Relaxed crystal structures

Sr2TaN3 (C2/c), relaxed in HSE06:
{"group": "C2/c", "cell": {"a": 6.022, "b": 11.271, "c": 12.587, "beta": 92.14}, "sites": [["Sr", "8f", 0.2297, 0.1162, 0.4233], ["Sr", "8f", 0.2463, 0.2007, 0.8605], ["Ta", "8f", 0.235, 0.4978, 0.3366], ["N", "4e", 0, 0.5803, 0.25], ["N", "4e", 0, 0.999, 0.25], ["N", "8f", 0.1712, 0.3376, 0.3752], ["N", "8f", 0.211, 0.0937, 0.0418]]}

CsTe4 (P21/c), relaxed in HSE06:
{"group": "P2_1/c", "cell": {"a": 8.032, "b": 7.337, "c": 14.445, "beta": 94.21}, "sites": [["Cs", "4e", 0.146, 0.1224, 0.3528], ["Te", "4e", 0.1283, 0.6056, 0.4696], ["Te", "4e", 0.3482, 0.515, 0.2135], ["Te", "4e", 0.3757, 0.5529, 0.625], ["Te", "4e", 0.4565, 0.1946, 0.5726]]}

K2GeTe4 (P21/c), relaxed in HSE06:
{"group": "P2_1/c", "cell": {"a": 12.798, "b": 8.913, "c": 10.093, "beta": 105.88}, "sites": [["K", "4e", 0.0434, 0.0743, 0.2186], ["K", "4e", 0.3383, 0.0883, 0.701], ["Ge", "4e", 0.259, 0.6386, 0.5434], ["Te", "4e", 0.1218, 0.6562, 0.0281], ["Te", "4e", 0.1977, 0.1278, 0.9671], ["Te", "4e", 0.3573, 0.5437, 0.7925], ["Te", "4e", 0.4282, 0.7114, 0.4534]]}
